Relaxed point defects in Rb2PbBr4 (Pbam)

Each is one defect in a periodic cell, named by the atoms that it adds and removes. Nearby atoms may have rearranged, and its site needn't be the most stable one. Unless it was free, the lattice is the bulk crystal's, which may come from another functional.

Pb in place of one Br atom (Br31Pb9Rb16, charge -2, atomic moments summing to 0.4 μB), relaxed in r2SCAN+rVV10:
56
Lattice="-8.5093 0 9.3584 -8.5093 0 -9.3584 0 -13.3401 0" pbc="T T T"
Pb -8.474 -13.334 -7.283
Br -7.356 -2.91 -7.114
Br -9.741 -10.494 -7.021
Rb -7.738 -9.117 -4.783
Rb -5.054 -2.317 -4.828
Br -6.655 -12.592 -4.661
Rb -12.034 -11.079 -4.653
Br -10.819 -7.331 -4.703
Br -6.177 -5.977 -4.723
Rb -9.28 -4.14 -4.73
Br -10.604 -0.771 -4.173
Pb -8.486 -13.315 -2.364
Br -9.575 -10.505 -2.402
Br -5.381 -9.41 -2.388
Pb -4.265 -6.659 -2.396
Br -3.247 -3.88 -2.419
Br -7.349 -2.77 -2.4
Br -13.825 -9.44 -2.298
Pb -12.744 -6.711 -2.34
Br -11.593 -4.003 -2.326
Pb -14.887 -12.587 0.032
Br -6.54 -12.575 0.017
Rb -3.526 -10.968 -0.01
Rb -11.793 -10.902 0
Rb -16.333 -9.076 -0.002
Rb -7.718 -9.113 0.008
Br -10.802 -7.375 -0.008
Br -2.376 -7.297 -0.033
Br -14.647 -6.017 -0.015
Br -6.163 -5.982 0.006
Rb -9.198 -4.232 -0.01
Rb -0.883 -4.147 -0.019
Rb -13.434 -2.482 -0.017
Rb -5.092 -2.398 -0.008
Br -10.299 -0.759 0.013
Br -2.221 -0.776 -0.005
Br -13.821 -9.423 2.288
Pb -12.756 -6.689 2.319
Br -11.591 -3.979 2.314
Pb -8.492 -13.329 2.398
Br -9.581 -10.517 2.413
Br -5.369 -9.425 2.384
Pb -4.246 -6.679 2.368
Br -3.241 -3.893 2.389
Br -7.352 -2.779 2.383
Br -10.581 -0.779 4.239
Br -6.634 -12.605 4.678
Rb -12.046 -11.076 4.655
Br -10.84 -7.337 4.693
Br -6.16 -5.997 4.683
Rb -9.275 -4.17 4.708
Rb -7.733 -9.126 4.773
Rb -5.044 -2.344 4.796
Br -9.728 -10.505 7.014
Br -7.35 -2.912 7.077
Pb -8.445 -13.332 7.307

Pb in place of one Rb atom (Br32Pb9Rb15, charge +1), relaxed in r2SCAN+rVV10:
56
Lattice="-8.5093 0 9.3584 -8.5093 0 -9.3584 0 -13.3401 0" pbc="T T T"
Br -9.558 -10.445 -7.145
Br -7.35 -2.675 -7.048
Pb -8.558 -0.009 -6.951
Br -6.626 -12.594 -4.69
Rb -12.037 -10.884 -4.684
Rb -9.216 -4.303 -4.676
Rb -4.976 -2.403 -4.654
Br -10.437 -0.663 -4.706
Rb -7.792 -8.994 -4.647
Br -10.909 -7.426 -4.59
Br -6.112 -5.944 -4.63
Br -9.647 -10.574 -2.353
Pb -8.493 -13.328 -2.327
Br -5.397 -9.424 -2.34
Pb -12.824 -6.656 -2.334
Pb -4.173 -6.699 -2.311
Br -11.666 -3.972 -2.318
Br -3.068 -3.94 -2.341
Br -7.381 -2.74 -2.336
Br -14.062 -9.49 -2.232
Br -6.633 -12.614 -0.004
Br -15.221 -12.387 -0.003
Rb -3.559 -10.965 -0.007
Rb -11.963 -10.948 -0.004
Pb -16.162 -9.451 -0.005
Rb -7.789 -9.03 -0.005
Br -2.221 -7.454 -0.004
Br -10.953 -7.41 -0.004
Br -14.859 -6.23 -0.005
Br -6.062 -5.958 -0.004
Rb -9.218 -4.326 -0.004
Rb -0.694 -4.307 -0.004
Rb -4.957 -2.406 -0.005
Rb -13.458 -2.288 -0.004
Br -10.402 -0.72 -0.004
Br -1.868 -0.683 -0.004
Br -14.062 -9.49 2.217
Pb -8.494 -13.331 2.321
Br -9.646 -10.577 2.349
Br -5.396 -9.424 2.327
Pb -12.824 -6.654 2.33
Pb -4.173 -6.698 2.305
Br -11.665 -3.968 2.316
Br -3.067 -3.939 2.336
Br -7.38 -2.742 2.325
Rb -7.792 -8.995 4.636
Br -10.912 -7.431 4.581
Br -6.11 -5.944 4.624
Rb -4.973 -2.403 4.646
Br -6.625 -12.595 4.683
Rb -12.037 -10.889 4.675
Rb -9.215 -4.307 4.669
Br -10.436 -0.67 4.694
Pb -8.556 -0.01 6.943
Br -7.35 -2.679 7.036
Br -9.556 -10.446 7.138
